Relaxed structures: P-3m1 Ti2O(0001) on F-43m AlSb(110)

11 cells of Ti2O(0001) on 3 of AlSb(110), with [5-4-10] along [1-1-2]; the film is strained by +1.9% and −4.4% in the plane and +1.1% along its normal. The learned potential PET-MAD placed the film on the substrate, for up to three pairs of terminations. DFT then relaxed up to 6 Å on each side of the interface, with the rest of the substrate held and the rest of the film rigid, and the same atoms of each slab alone.

The interface (33 Al, 33 O, 33 Sb and 66 Ti atoms), relaxed in r2SCAN+rVV10:
165
Lattice="4.3594 6.1652 0 -8.7189 6.1652 0 0 0 50.4" pbc="T T F"
Sb -2.184 1.735 6.573
Sb -6.543 7.9 6.573
Sb -2.184 7.9 6.573
Al -0.007 0.486 7.383
Al -4.366 6.652 7.383
Al -0.007 6.652 7.383
Al -2.177 3.056 8.9
Al -6.537 9.221 8.9
Al -2.177 9.221 8.9
Sb -4.357 4.606 9.039
Sb 0.002 4.606 9.039
Sb -4.357 10.772 9.039
Al -0.001 0.02 11.198
Sb -2.178 1.57 11.153
Al -4.36 6.186 11.198
Al -0.001 6.186 11.198
Sb -6.538 7.736 11.153
Sb -2.178 7.736 11.153
Al -2.18 3.083 13.356
Al 2.18 3.083 13.356
Sb -4.359 4.624 13.356
Sb 0 4.624 13.356
Al -2.18 9.248 13.356
Sb -4.359 10.789 13.356
Al 0 0 15.535
Sb -2.18 1.541 15.535
Al -4.359 6.165 15.535
Al 0 6.165 15.535
Sb -6.539 7.707 15.535
Sb -2.18 7.707 15.535
Al -2.18 3.083 17.715
Al 2.18 3.083 17.715
Sb -4.359 4.624 17.715
Sb 0 4.624 17.715
Al -2.18 9.248 17.715
Sb -4.359 10.789 17.715
Al 0 0 19.895
Sb -2.18 1.541 19.895
Al -4.359 6.165 19.895
Al 0 6.165 19.895
Sb -6.539 7.707 19.895
Sb -2.18 7.707 19.895
Al -2.18 3.083 22.074
Al 2.18 3.083 22.074
Sb -4.359 4.624 22.074
Sb 0 4.624 22.074
Al -2.18 9.248 22.074
Sb -4.359 10.789 22.074
Al 0.005 0.021 24.22
Al -4.356 6.205 24.233
Sb 2.147 7.638 24.195
Al -0.047 6.133 24.253
Sb -6.542 7.738 24.273
Sb -2.177 7.736 24.261
Al -2.252 2.959 26.369
Sb -0.086 4.538 26.402
Sb -4.299 4.655 26.396
Al -2.188 9.397 26.35
Sb -4.397 10.866 26.415
Al 2.171 3.109 26.474
Sb 2.018 7.616 28.618
Sb -6.246 7.67 28.58
Al -0.589 5.745 28.696
Al -3.725 5.781 28.739
Al -8.648 6.132 28.659
Sb -2.131 8.126 28.679
Ti -1.693 3.648 30.761
Ti -4.605 7.54 30.815
Ti 0.212 8.127 30.763
Ti 1.148 2.63 30.887
Ti -7.112 6.002 30.915
Ti -2.027 6.331 30.877
Ti -5.08 10.423 30.874
Ti -1.068 0.881 30.996
Ti 0.815 5.457 30.99
Ti -4.376 4.711 31.095
Ti -2.463 9.376 31.056
Ti -2.394 2.11 33.036
Ti -0.002 3.794 33.054
Ti 2.43 5.463 33.13
Ti -5.492 6.043 33.143
Ti -0.359 6.604 33.134
Ti -3.111 7.707 33.118
Ti -5.868 8.829 33.051
Ti 0.465 1.023 33.18
Ti -2.72 4.906 33.16
Ti -0.757 9.381 33.191
Ti -3.528 10.567 33.164
O -0.635 2.315 34.431
O 1.76 3.967 34.427
O -1 5.09 34.445
O 1.37 6.784 34.438
O -6.532 7.365 34.449
O -4.184 9.027 34.438
O -3.382 3.402 34.456
O -6.158 4.553 34.48
O -3.784 6.229 34.463
O -1.418 7.892 34.474
O -4.591 11.841 34.466
Ti 1.1 2.493 35.76
Ti -1.673 3.6 35.764
Ti -4.448 4.729 35.778
Ti 0.705 5.283 35.76
Ti -7.226 5.859 35.768
Ti -2.07 6.403 35.773
Ti 3.077 6.975 35.762
Ti -4.847 7.537 35.769
Ti 0.309 8.083 35.773
Ti -2.471 9.213 35.773
Ti -5.248 10.334 35.764
Ti 0.36 0.918 37.988
Ti -2.414 2.039 37.988
Ti -0.036 3.72 37.988
Ti -2.81 4.841 37.988
Ti 2.342 5.402 37.988
Ti -5.585 5.962 37.988
Ti -0.432 6.523 37.988
Ti -3.207 7.644 37.988
Ti -5.981 8.765 37.988
Ti -0.829 9.325 37.988
Ti -3.603 10.446 37.988
O -0.68 2.236 39.309
O -3.454 3.357 39.309
O 1.698 3.918 39.309
O -6.228 4.478 39.309
O -1.076 5.039 39.309
O -3.85 6.16 39.309
O 1.302 6.72 39.309
O -6.624 7.281 39.309
O -1.472 7.841 39.309
O -4.247 8.962 39.309
O -4.643 11.764 39.309
Ti 1.032 2.415 40.595
Ti -1.742 3.536 40.595
Ti -4.516 4.657 40.595
Ti 0.636 5.218 40.595
Ti -7.291 5.778 40.595
Ti -2.139 6.338 40.595
Ti 3.013 6.899 40.595
Ti -4.913 7.459 40.595
Ti 0.239 8.02 40.595
Ti -2.535 9.141 40.595
Ti -5.309 10.262 40.595
Ti 0.312 0.874 42.947
Ti -2.462 1.995 42.947
Ti -0.084 3.676 42.947
Ti -2.859 4.797 42.947
Ti 2.294 5.357 42.947
Ti -5.633 5.918 42.947
Ti -0.481 6.478 42.947
Ti -3.255 7.599 42.947
Ti -6.029 8.72 42.947
Ti -0.877 9.281 42.947
Ti -3.651 10.402 42.947
O -0.788 2.148 43.846
O -3.562 3.269 43.846
O 1.59 3.829 43.846
O -1.184 4.95 43.846
O -3.959 6.071 43.846
O 1.193 6.631 43.846
O -6.733 7.192 43.846
O -1.581 7.752 43.846
O -4.355 8.873 43.846
O -1.977 10.555 43.846
O -4.751 11.676 43.846

The strained slab of P-3m1 Ti2O(0001) alone (33 O and 66 Ti atoms), relaxed in r2SCAN+rVV10:
99
Lattice="4.3594 6.1652 0 -8.7189 6.1652 0 0 0 26.88" pbc="T T F"
Ti 1.139 2.541 6.991
Ti -1.637 3.662 6.99
Ti -4.41 4.783 6.991
Ti 0.741 5.345 6.99
Ti -7.185 5.905 6.99
Ti -2.032 6.464 6.991
Ti 3.119 7.025 6.991
Ti -4.808 7.586 6.99
Ti 0.346 8.146 6.99
Ti -2.43 9.267 6.99
Ti -5.202 10.387 6.99
Ti 0.408 0.986 9.186
Ti -2.366 2.107 9.186
Ti 0.012 3.788 9.186
Ti -2.762 4.909 9.186
Ti 2.39 5.47 9.186
Ti -5.537 6.03 9.186
Ti -0.384 6.591 9.187
Ti -3.159 7.712 9.186
Ti -5.933 8.833 9.186
Ti -0.781 9.393 9.186
Ti -3.555 10.514 9.186
O -0.651 2.292 10.512
O -3.425 3.413 10.512
O 1.727 3.973 10.512
O -6.199 4.534 10.512
O -1.047 5.094 10.512
O -3.821 6.215 10.512
O 1.331 6.776 10.512
O -6.595 7.336 10.512
O -1.443 7.897 10.512
O -4.217 9.017 10.512
O -4.614 11.82 10.512
Ti 1.062 2.478 11.835
Ti -1.712 3.599 11.835
Ti -4.486 4.72 11.835
Ti 0.666 5.28 11.835
Ti -7.261 5.841 11.835
Ti -2.108 6.401 11.835
Ti 3.044 6.962 11.835
Ti -4.883 7.522 11.835
Ti 0.269 8.083 11.835
Ti -2.505 9.204 11.835
Ti -5.279 10.325 11.835
Ti 0.322 0.909 14.054
Ti -2.452 2.03 14.054
Ti -0.074 3.712 14.054
Ti -2.849 4.833 14.054
Ti 2.304 5.393 14.054
Ti -5.623 5.954 14.054
Ti -0.471 6.514 14.054
Ti -3.245 7.635 14.054
Ti -6.019 8.756 14.054
Ti -0.867 9.316 14.054
Ti -3.641 10.437 14.054
O -0.718 2.228 15.374
O -3.492 3.349 15.374
O 1.66 3.909 15.374
O -6.266 4.47 15.374
O -1.114 5.03 15.374
O -3.888 6.151 15.374
O 1.264 6.711 15.374
O -6.663 7.272 15.374
O -1.511 7.832 15.374
O -4.285 8.953 15.374
O -4.681 11.756 15.374
Ti 0.994 2.406 16.66
Ti -1.78 3.527 16.66
Ti -4.555 4.648 16.66
Ti 0.597 5.209 16.66
Ti -7.329 5.769 16.66
Ti -2.177 6.33 16.66
Ti 2.975 6.89 16.66
Ti -4.951 7.451 16.66
Ti 0.201 8.011 16.66
Ti -2.573 9.132 16.66
Ti -5.347 10.253 16.66
Ti 0.274 0.865 19.012
Ti -2.501 1.986 19.012
Ti -0.123 3.667 19.012
Ti -2.897 4.788 19.012
Ti 2.255 5.349 19.012
Ti -5.671 5.909 19.012
Ti -0.519 6.47 19.012
Ti -3.293 7.591 19.012
Ti -6.067 8.711 19.012
Ti -0.915 9.272 19.012
Ti -3.689 10.393 19.012
O -0.826 2.139 19.911
O -3.6 3.26 19.911
O 1.552 3.82 19.911
O -1.223 4.941 19.911
O -3.997 6.062 19.911
O 1.155 6.623 19.911
O -6.771 7.183 19.911
O -1.619 7.744 19.911
O -4.393 8.865 19.911
O -2.015 10.546 19.911
O -4.789 11.667 19.911
